Relaxed crystal structures

YScF6 (R-3m), relaxed in r2SCAN:
{"group": "R-3m", "cell": {"a": 6.798, "c": 7.193}, "sites": [["Y", "3a", 0, 0, 0], ["Sc", "3b", 0, 0, 0.5], ["F", "18h", 0.1292, 0.8708, 0.6786]]}

YScF6 (Pmn21), relaxed in r2SCAN:
{"group": "Pmn2_1", "cell": {"a": 6.686, "b": 5.853, "c": 4.667}, "sites": [["Y", "2a", 0, 0.1231, 0.059], ["Sc", "2a", 0, 0.6082, 0.4796], ["F", "2a", 0, 0.2825, 0.6173], ["F", "2a", 0, 0.7884, 0.8461], ["F", "4b", 0.1842, 0.8906, 0.3556], ["F", "4b", 0.1869, 0.4341, 0.169]]}

YScF6 (P21/m), relaxed in r2SCAN:
{"group": "P2_1/m", "cell": {"a": 5.853, "b": 6.717, "c": 4.679, "beta": 91.6}, "sites": [["Y", "2e", 0.3626, 0.25, 0.0421], ["Sc", "2e", 0.8696, 0.25, 0.4652], ["F", "2e", 0.5532, 0.25, 0.6275], ["F", "2e", 0.0211, 0.25, 0.8505], ["F", "4f", 0.1499, 0.0675, 0.3498], ["F", "4f", 0.6744, 0.0637, 0.1627]]}

YScF6 (Pmc21), relaxed in r2SCAN:
{"group": "Pmc2_1", "cell": {"a": 6.691, "b": 4.647, "c": 5.88}, "sites": [["Y", "2a", 0, 0.7896, 0.37], ["Sc", "2b", 0.5, 0.7166, 0.6406], ["F", "2a", 0, 0.3551, 0.5216], ["F", "2b", 0.5, 0.0863, 0.4499], ["F", "4c", 0.1962, 0.1058, 0.168], ["F", "4c", 0.3223, 0.4188, 0.8468]]}

YScF6 (P21/m), relaxed in r2SCAN:
{"group": "P2_1/m", "cell": {"a": 29.332, "b": 6.772, "c": 4.614, "beta": 89.66}, "sites": [["Y", "2e", 0.7597, 0.25, 0.4601], ["Y", "2e", 0.8654, 0.25, 0.0527], ["Y", "2e", 0.9716, 0.25, 0.4538], ["Y", "2e", 0.0781, 0.25, 0.0444], ["Y", "2e", 0.1849, 0.25, 0.445], ["Sc", "2e", 0.2872, 0.25, 0.0439], ["Sc", "2e", 0.3815, 0.25, 0.4635], ["Sc", "2e", 0.4753, 0.25, 0.0413], ["Sc", "2e", 0.5689, 0.25, 0.4565], ["Sc", "2e", 0.662, 0.25, 0.0335], ["F", "2e", 0.7945, 0.25, 0.8948], ["F", "2e", 0.8997, 0.25, 0.6139], ["F", "2e", 0.0063, 0.25, 0.889], ["F", "2e", 0.1127, 0.25, 0.6058], ["F", "2e", 0.2225, 0.25, 0.8725], ["F", "2e", 0.3202, 0.25, 0.6627], ["F", "2e", 0.4148, 0.25, 0.8447], ["F", "2e", 0.5084, 0.25, 0.6576], ["F", "2e", 0.6015, 0.25, 0.8396], ["F", "2e", 0.6923, 0.25, 0.6453], ["F", "4f", 0.8224, 0.0605, 0.3675], ["F", "4f", 0.9287, 0.0624, 0.1407], ["F", "4f", 0.035, 0.0625, 0.3603], ["F", "4f", 0.1418, 0.0633, 0.1313], ["F", "4f", 0.2479, 0.0663, 0.3394], ["F", "4f", 0.3424, 0.0724, 0.1769], ["F", "4f", 0.4361, 0.0702, 0.3316], ["F", "4f", 0.5297, 0.0699, 0.1696], ["F", "4f", 0.6232, 0.0694, 0.324], ["F", "4f", 0.7168, 0.0649, 0.1488]]}

YScF6 (P21/m), relaxed in r2SCAN:
{"group": "P2_1/m", "cell": {"a": 12.643, "b": 6.753, "c": 10.908, "beta": 100.68}, "sites": [["Y", "2e", 0.1634, 0.25, 0.9305], ["Y", "2e", 0.9587, 0.25, 0.5535], ["Y", "2e", 0.035, 0.25, 0.1981], ["Y", "2e", 0.2436, 0.25, 0.5881], ["Y", "2e", 0.8287, 0.25, 0.8231], ["Sc", "2e", 0.3639, 0.25, 0.3295], ["Sc", "2e", 0.5488, 0.25, 0.7448], ["Sc", "2e", 0.7424, 0.25, 0.1552], ["Sc", "2e", 0.4437, 0.25, 0.0058], ["Sc", "2e", 0.6364, 0.25, 0.4284], ["F", "2e", 0.1305, 0.25, 0.7229], ["F", "2e", 0.3523, 0.25, 0.1399], ["F", "2e", 0.5449, 0.25, 0.5589], ["F", "2e", 0.7334, 0.25, 0.9699], ["F", "2e", 0.9441, 0.25, 0.3504], ["F", "2e", 0.2012, 0.25, 0.328], ["F", "2e", 0.3914, 0.25, 0.726], ["F", "2e", 0.5829, 0.25, 0.1327], ["F", "2e", 0.7803, 0.25, 0.5541], ["F", "2e", 0.9889, 0.25, 0.961], ["F", "4f", 0.1448, 0.0613, 0.097], ["F", "4f", 0.3441, 0.0613, 0.4866], ["F", "4f", 0.5287, 0.069, 0.9024], ["F", "4f", 0.7248, 0.0719, 0.3176], ["F", "4f", 0.9351, 0.0626, 0.722], ["F", "4f", 0.099, 0.0585, 0.5141], ["F", "4f", 0.3111, 0.0677, 0.919], ["F", "4f", 0.5022, 0.0733, 0.3357], ["F", "4f", 0.681, 0.0636, 0.7439], ["F", "4f", 0.8783, 0.0666, 0.1397]]}

YScF6 (P21/m), relaxed in r2SCAN:
{"group": "P2_1/m", "cell": {"a": 5.86, "b": 6.686, "c": 9.381, "beta": 90.12}, "sites": [["Y", "2e", 0.3602, 0.25, 0.0261], ["Sc", "2e", 0.8535, 0.25, 0.2408], ["Sc", "2e", 0.3705, 0.25, 0.5133], ["Y", "2e", 0.8788, 0.25, 0.7211], ["F", "2e", 0.5287, 0.25, 0.3175], ["F", "2e", 0.5526, 0.25, 0.8275], ["F", "2e", 0.0416, 0.25, 0.4324], ["F", "2e", 0.031, 0.25, 0.931], ["F", "4f", 0.1325, 0.0692, 0.1827], ["F", "4f", 0.1894, 0.0617, 0.6611], ["F", "4f", 0.6732, 0.0648, 0.086], ["F", "4f", 0.6491, 0.065, 0.5755]]}

YScF6 (P21/m), relaxed in r2SCAN:
{"group": "P2_1/m", "cell": {"a": 5.798, "b": 6.754, "c": 9.47, "beta": 89.86}, "sites": [["Y", "2e", 0.3596, 0.25, 0.0154], ["Y", "2e", 0.8633, 0.25, 0.243], ["Sc", "2e", 0.372, 0.25, 0.5235], ["Sc", "2e", 0.8655, 0.25, 0.725], ["F", "2e", 0.5174, 0.25, 0.3307], ["F", "2e", 0.0566, 0.25, 0.4389], ["F", "2e", 0.5545, 0.25, 0.8139], ["F", "2e", 0.0231, 0.25, 0.9164], ["F", "4f", 0.162, 0.0598, 0.1759], ["F", "4f", 0.6628, 0.0624, 0.0834], ["F", "4f", 0.1624, 0.071, 0.6663], ["F", "4f", 0.66, 0.071, 0.5766]]}

YScF6 (Pmn21), relaxed in r2SCAN:
{"group": "Pmn2_1", "cell": {"a": 6.768, "b": 29.333, "c": 4.615}, "sites": [["Y", "2a", 0, 0.8116, 0.0486], ["Y", "2a", 0, 0.918, 0.4512], ["Y", "2a", 0, 0.0246, 0.0454], ["Y", "2a", 0, 0.1309, 0.4511], ["Y", "2a", 0, 0.2376, 0.05], ["Sc", "2a", 0, 0.3353, 0.4591], ["Sc", "2a", 0, 0.4287, 0.0423], ["Sc", "2a", 0, 0.5223, 0.4628], ["Sc", "2a", 0, 0.616, 0.0446], ["Sc", "2a", 0, 0.7091, 0.4722], ["F", "2a", 0, 0.744, 0.8469], ["F", "2a", 0, 0.8458, 0.6042], ["F", "2a", 0, 0.953, 0.8863], ["F", "2a", 0, 0.0591, 0.6077], ["F", "2a", 0, 0.1663, 0.8841], ["F", "2a", 0, 0.2711, 0.6173], ["F", "2a", 0, 0.368, 0.8424], ["F", "2a", 0, 0.4618, 0.6604], ["F", "2a", 0, 0.5554, 0.8452], ["F", "2a", 0, 0.6478, 0.6574], ["F", "4b", 0.1833, 0.7655, 0.3506], ["F", "4b", 0.1872, 0.8755, 0.1354], ["F", "4b", 0.1874, 0.9816, 0.3592], ["F", "4b", 0.1872, 0.0883, 0.1354], ["F", "4b", 0.1879, 0.1941, 0.3586], ["F", "4b", 0.186, 0.2988, 0.1645], ["F", "4b", 0.1799, 0.3898, 0.3325], ["F", "4b", 0.1801, 0.4831, 0.1728], ["F", "4b", 0.1803, 0.5767, 0.3322], ["F", "4b", 0.1796, 0.6708, 0.1708]]}

YScF6 (Pmn21), relaxed in r2SCAN:
{"group": "Pmn2_1", "cell": {"a": 6.759, "b": 17.589, "c": 4.625}, "sites": [["Y", "2a", 0, 0.0404, 0], ["Y", "2a", 0, 0.2186, 0.4026], ["Y", "2a", 0, 0.8634, 0.4044], ["Sc", "2a", 0, 0.3815, 0.9923], ["Sc", "2a", 0, 0.5373, 0.4091], ["Sc", "2a", 0, 0.6924, 0.9804], ["F", "2a", 0, 0.0999, 0.57], ["F", "2a", 0, 0.2744, 0.8345], ["F", "2a", 0, 0.4361, 0.6099], ["F", "2a", 0, 0.5904, 0.7947], ["F", "2a", 0, 0.7508, 0.6067], ["F", "2a", 0, 0.9201, 0.8482], ["F", "4b", 0.1801, 0.4723, 0.12], ["F", "4b", 0.1797, 0.6287, 0.2818], ["F", "4b", 0.1833, 0.7865, 0.1025], ["F", "4b", 0.186, 0.3206, 0.2876], ["F", "4b", 0.187, 0.9701, 0.3172], ["F", "4b", 0.1878, 0.146, 0.0945]]}

YScF6 (Pmn21), relaxed in r2SCAN+rVV10:
{"group": "Pmn2_1", "cell": {"a": 6.646, "b": 5.862, "c": 4.607}, "sites": [["Y", "2a", 0, 0.1241, 0.059], ["Sc", "2a", 0, 0.6081, 0.4757], ["F", "2a", 0, 0.2785, 0.6055], ["F", "2a", 0, 0.7874, 0.8472], ["F", "4b", 0.185, 0.8908, 0.3541], ["F", "4b", 0.1879, 0.4367, 0.1607]]}
